Relaxed surfaces of TiSiO4 (Cmmm)

Miller indices refer to the conventional cell with roughly a = 6.2 Å, b = 6.2 Å, c = 2.8 Å. A slab's termination, or an adsorbate's site, needn't be the most stable one. Unless it was free, the lattice is the bulk crystal's, which may come from another functional.

A (110) slab (32 O, 8 Si and 8 Ti atoms), relaxed in r2SCAN with the first 24 atoms held:
48
Lattice="2.788 0 0 0 8.8463 0 0 0 31.9202" pbc="T T F"
O 0 1.419 11.773
O 0 5.842 11.773
Si 1.394 2.236 12.581
Si 1.394 6.659 12.581
O 0 3.053 13.39
O 0 7.477 13.39
O 1.394 0.97 13.861
O 1.394 5.394 13.861
Ti 0 0.049 14.793
Ti 0 4.472 14.793
O 1.394 3.551 15.724
O 1.394 7.974 15.724
O 0 1.468 16.196
O 0 5.891 16.196
Si 1.394 2.285 17.004
Si 1.394 6.708 17.004
O 0 3.102 17.812
O 0 7.526 17.812
O 1.394 1.019 18.284
O 1.394 5.443 18.284
Ti 0 0.098 19.216
Ti 0 4.521 19.216
O 1.394 3.6 20.147
O 1.394 8.023 20.147
O 0.552 1.743 7.294
O 2.236 6.166 7.294
Si 1.941 2.025 8.127
Si 0.847 6.448 8.127
O 2.326 3.441 8.785
O 0.462 7.864 8.785
O 1.664 1.106 9.474
O 1.124 5.529 9.474
Ti 2.667 4.401 10.33
Ti 0.121 8.825 10.33
O 1.264 3.513 11.268
O 1.524 7.936 11.268
O 0 1.523 20.628
O 0 5.946 20.628
Si 1.394 2.322 21.434
Si 1.394 6.745 21.434
O 0 3.219 22.208
O 0 7.642 22.208
O 1.394 1.225 22.757
O 1.394 5.648 22.757
Ti 0 0.073 23.578
Ti 0 4.496 23.578
O 1.394 4.017 24.628
O 1.394 8.441 24.628

A (100) slab (20 O, 5 Si and 5 Ti atoms), relaxed in r2SCAN:
30
Lattice="2.788 0 0 0 6.2899 0 0 0 29.762" pbc="T T F"
O 1.394 0 7.375
Ti 0 0 8.509
O 0 2.049 8.51
O 0 4.24 8.51
Si 1.394 3.145 8.795
O 1.394 0 9.969
O 1.394 3.145 10.466
Si 1.394 0 11.694
O 0 1.169 11.768
Ti 0 3.145 11.82
O 0 5.121 11.768
O 1.394 3.145 13.085
O 1.394 0 13.561
Ti 0 0 14.881
O 0 2.004 14.881
Si 1.394 3.145 14.881
O 0 4.286 14.881
O 1.394 0 16.201
O 1.394 3.145 16.677
Ti 0 3.145 17.942
O 0 1.169 17.994
O 0 5.121 17.994
Si 1.394 0 18.068
O 1.394 3.145 19.296
O 1.394 0 19.793
Si 1.394 3.145 20.967
Ti 0 0 21.253
O 0 2.049 21.252
O 0 4.24 21.252
O 1.394 0 22.387

A (311) slab (56 O, 14 Si and 14 Ti atoms), relaxed in r2SCAN:
84
Lattice="5.2285 0 0 -0.6352 12.9709 0 0 0 25.3715" pbc="T T F"
O 0.965 1.82 7.209
O 3.469 8.433 7.195
O 3.959 11.249 7.473
O 3.813 0.852 7.696
O 0.978 7.492 7.663
Ti 0.339 0.002 7.763
Ti 2.725 6.824 7.767
O 3.814 5.443 7.992
Si 3.54 9.817 8.048
Si 0.975 3.096 8.191
O 1 4.757 8.159
O 1.177 12.061 8.203
O 2.099 9.933 8.889
O 4.748 3.19 8.999
O 2.196 2.758 9.241
O 4.633 9.415 9.243
Ti 3.71 1.486 9.284
Si 4.821 4.963 9.303
Ti 0.806 8.095 9.315
O 0.122 0.513 9.617
O 2.504 7.185 9.594
Si 1.811 11.474 9.659
O -0.32 6.701 9.913
O 2.563 0.215 10.158
O 3.444 4.996 10.483
O 0.469 11.452 10.665
O 0.723 4.587 10.786
O 3.054 11.081 10.823
Ti 2.38 3.389 11.04
Si 3.418 6.684 11.041
Si 1.075 0.239 11.12
Ti 4.57 9.885 11.152
O 3.792 2.315 11.306
O 0.89 8.813 11.26
O 1.05 1.94 11.564
O 3.382 8.426 11.58
O 1.972 6.687 12.098
O 4.875 0.2 12.156
O 4.486 6.32 12.401
Ti 0.782 5.128 12.54
O 1.511 12.77 12.523
Si 4.85 1.931 12.665
Si 1.918 8.417 12.665
O 2.326 4.063 12.807
Ti 3.055 11.705 12.791
O 4.579 10.514 12.93
O 4.825 3.663 13.175
O 1.864 10.147 13.233
O 3.422 1.923 13.766
O 0.455 8.407 13.75
O 0.679 1.548 14.024
O 2.946 8.02 14.071
Si 3.396 3.624 14.211
Ti 4.495 6.949 14.178
Ti 2.092 0.474 14.29
Si 0.419 10.149 14.29
O 0.783 5.753 14.508
O 3.114 12.246 14.545
O 3.367 5.382 14.665
O 0.392 11.838 14.847
O 1.909 3.648 15.173
O 4.157 10.133 15.417
O 4.35 3.35 15.714
Si 2.025 5.36 15.671
O 1.333 9.649 15.737
Ti 0.761 2.376 16.047
Ti 3.03 8.739 16.016
Si 4.244 11.871 16.028
O 2.276 1.105 16.089
O 4.431 7.419 16.087
O 4.952 0.673 16.332
O 1.737 6.901 16.441
Si 3.496 0.767 17.14
O 2.66 4.772 17.128
O 2.836 12.077 17.171
Si 0.296 7.016 17.283
O 0.022 11.391 17.338
O 0.659 3.011 17.635
Ti 4.132 3.861 17.567
Ti 1.112 10.01 17.563
O 2.859 9.342 17.667
O -0.122 5.584 17.857
O 3.507 2.043 18.122
O 0.367 8.401 18.136

A (331) slab (32 O, 8 Si and 8 Ti atoms), relaxed in r2SCAN:
48
Lattice="4.4232 0 0 0.049 9.4615 0 0 0 24.1671" pbc="T T F"
O 4.087 8.515 7.069
O 1.42 1.222 7.324
O 2.961 3.831 7.472
O 1.173 5.497 7.513
Ti 0.13 6.862 7.815
Si 2.294 2.433 7.95
Ti 0.279 0.137 8.339
O 3.521 1.62 8.688
Si 2.188 4.794 8.748
O 3.124 6.332 8.816
O 1.137 7.895 8.929
O 1.308 3.265 8.999
O 3.464 4.11 9.985
O 1.362 5.68 10.107
O 3.134 8.784 10.05
O 1.044 0.828 10.157
Si 2.277 7.268 10.176
Ti 0.019 2.369 10.289
Si 2.23 0.172 11.332
O 3.455 6.584 11.312
O 3.045 1.791 11.434
Ti 4.371 4.95 11.355
O 1.394 8.09 11.463
O 0.942 3.285 11.62
O 3.481 9.038 12.547
O 1.33 1.071 12.733
O 3.029 4.233 12.705
Si 2.144 2.689 12.835
Ti 0.052 7.374 12.812
O 0.968 5.74 12.856
Ti 4.355 0.492 13.878
O 3.33 2.033 14.01
Si 2.147 5.055 13.991
O 1.289 3.539 14.117
O 3.061 6.643 14.061
O 0.96 8.214 14.182
O 3.286 4.428 15.238
O 3.115 9.058 15.168
O 1.299 5.991 15.351
Si 2.235 7.529 15.419
O 0.854 1.242 15.479
Ti 4.095 2.725 15.828
Si 2.08 0.429 16.218
Ti 4.293 5.461 16.352
O 3.25 6.826 16.654
O 1.462 8.492 16.696
O 2.954 1.64 16.843
O 0.336 3.809 17.098
